Relaxed surfaces of PdCoO2 (R-3m)

Miller indices refer to the conventional cell with roughly a = 2.8 Å, c = 17.7 Å. A slab's termination, or an adsorbate's site, needn't be the most stable one. Unless it was free, the lattice is the bulk crystal's, which may come from another functional.

A (01-12) slab (4 Co, 8 O and 4 Pd atoms), relaxed in r2SCAN:
16
Lattice="2.8255 0 0 0 6.137 0 0 0 22.4194" pbc="T T F"
O 0 2.939 7.182
Co 1.413 1.889 7.717
Pd 0 4.825 7.741
O 0 0.67 8.176
O 1.413 2.267 9.521
Co 0 1.121 10.021
Pd 1.413 4.193 10.043
O 1.413 6.12 10.555
O 0 1.601 11.864
Co 1.413 0.463 12.398
Pd 0 3.528 12.376
O 0 5.454 12.899
O 1.413 0.915 14.243
Pd 1.413 2.896 14.678
Co 0 5.832 14.702
O 1.413 4.782 15.237

A (01-12) slab with H2O added as an adsorbate (12 Co, 2 H, 25 O and 12 Pd atoms), relaxed in r2SCAN with the first 24 atoms held:
51
Lattice="2.8255 6.137 0 -5.651 6.137 0 0 0 22.4194" pbc="T T F"
O 0 2.939 5.932
O -2.825 9.076 5.932
O 0 9.076 5.932
Co -1.413 1.889 6.467
Pd -2.825 4.825 6.491
Pd 0 4.825 6.491
Co -4.238 8.026 6.467
Co -1.413 8.026 6.467
Pd -2.825 10.962 6.491
O 0 0.67 6.926
O -2.825 6.807 6.926
O 0 6.807 6.926
O -1.413 2.267 8.271
O -4.238 8.404 8.271
O -1.413 8.404 8.271
Co 0 1.121 8.771
Pd -1.413 4.193 8.793
Pd 1.413 4.193 8.793
Co -2.825 7.259 8.771
Co 0 7.259 8.771
Pd -1.413 10.33 8.793
O -4.238 6.12 9.305
O -1.413 6.12 9.305
O 1.413 6.12 9.305
O -0.002 1.603 10.613
O -2.823 7.74 10.613
O 0 7.736 10.618
Pd -2.824 3.527 11.13
Pd 0 3.531 11.132
Co -4.238 6.603 11.141
Pd -2.827 9.666 11.128
Co -1.408 6.597 11.153
Co 1.41 6.597 11.152
O -2.826 5.455 11.643
O -2.824 11.593 11.642
O 0 5.451 11.683
O -4.237 7.059 12.982
O -1.417 7.058 12.994
O 1.419 7.059 12.992
Pd -1.411 2.897 13.432
Co -2.835 5.84 13.444
Pd -4.234 9.032 13.435
Pd -1.416 9.038 13.434
Co -2.816 11.978 13.443
Co 0.002 5.88 13.512
O -4.239 4.791 13.99
O -1.445 4.781 14.018
O 1.449 4.779 14.02
O -0.003 6.358 15.448
H -0.765 5.789 15.664
H 0.766 5.804 15.676

A (01-12) slab with H2O added as an adsorbate (12 Co, 2 H, 25 O and 12 Pd atoms), relaxed in r2SCAN with the first 24 atoms held:
51
Lattice="2.8255 6.137 0 -5.651 6.137 0 0 0 22.4194" pbc="T T F"
O 0 2.939 5.932
O -2.825 9.076 5.932
O 0 9.076 5.932
Co -1.413 1.889 6.467
Pd -2.825 4.825 6.491
Pd 0 4.825 6.491
Co -4.238 8.026 6.467
Co -1.413 8.026 6.467
Pd -2.825 10.962 6.491
O 0 0.67 6.926
O -2.825 6.807 6.926
O 0 6.807 6.926
O -1.413 2.267 8.271
O -4.238 8.404 8.271
O -1.413 8.404 8.271
Co 0 1.121 8.771
Pd -1.413 4.193 8.793
Pd 1.413 4.193 8.793
Co -2.825 7.259 8.771
Co 0 7.259 8.771
Pd -1.413 10.33 8.793
O -4.238 6.12 9.305
O -1.413 6.12 9.305
O 1.413 6.12 9.305
O 0 1.598 10.617
O -2.827 7.735 10.616
O 0 7.737 10.614
Pd -2.824 3.528 11.124
Pd 0.006 3.523 11.137
Co -4.24 6.595 11.146
Co -1.413 6.598 11.147
Co 1.411 6.598 11.149
Pd -2.831 9.662 11.131
O -2.825 5.453 11.65
O 0.001 5.452 11.654
O -2.83 11.588 11.653
O -4.242 7.05 12.985
O -1.413 7.053 12.991
O 1.408 7.056 12.995
Pd -1.428 2.898 13.433
Pd -4.244 9.027 13.428
Pd -1.401 9.033 13.427
Co -2.828 5.838 13.455
Co -0.008 5.841 13.455
Co -2.824 11.98 13.455
O -4.239 4.786 13.995
O -1.42 4.788 13.995
O 1.409 4.79 14.006
H 1.577 3.727 15.791
O -3.918 8.929 15.998
H -2.967 8.877 16.147

A (01-12) slab with NH3 added as an adsorbate (12 Co, 3 H, 1 N, 24 O and 12 Pd atoms), relaxed in r2SCAN with the first 24 atoms held:
52
Lattice="2.8255 6.137 0 -5.651 6.137 0 0 0 22.4194" pbc="T T F"
O 0 2.939 5.932
O -2.825 9.076 5.932
O 0 9.076 5.932
Co -1.413 1.889 6.467
Pd -2.825 4.825 6.491
Pd 0 4.825 6.491
Co -4.238 8.026 6.467
Co -1.413 8.026 6.467
Pd -2.825 10.962 6.491
O 0 0.67 6.926
O -2.825 6.807 6.926
O 0 6.807 6.926
O -1.413 2.267 8.271
O -4.238 8.404 8.271
O -1.413 8.404 8.271
Co 0 1.121 8.771
Pd -1.413 4.193 8.793
Pd 1.413 4.193 8.793
Co -2.825 7.259 8.771
Co 0 7.259 8.771
Pd -1.413 10.33 8.793
O -4.238 6.12 9.305
O -1.413 6.12 9.305
O 1.413 6.12 9.305
O -0.002 1.603 10.611
O -2.823 7.74 10.613
O 0 7.735 10.618
Pd -2.824 3.528 11.127
Pd 0.002 3.533 11.123
Co -4.239 6.604 11.142
Pd -2.827 9.667 11.122
Co -1.406 6.595 11.154
Co 1.408 6.596 11.153
O -2.826 5.457 11.643
O -2.825 11.594 11.641
O 0.001 5.446 11.683
O -4.238 7.061 12.981
O -1.415 7.061 12.993
O 1.418 7.062 12.991
Pd -1.407 2.909 13.427
Co -2.83 5.838 13.443
Pd -4.237 9.04 13.427
Pd -1.418 9.044 13.431
Co -2.82 11.974 13.442
Co 0.002 5.892 13.542
O -4.238 4.795 13.992
O -1.448 4.784 14.021
O 1.45 4.781 14.02
N 0.004 6.538 15.378
H 0.019 7.556 15.428
H -0.83 6.183 15.836
H 0.82 6.157 15.848
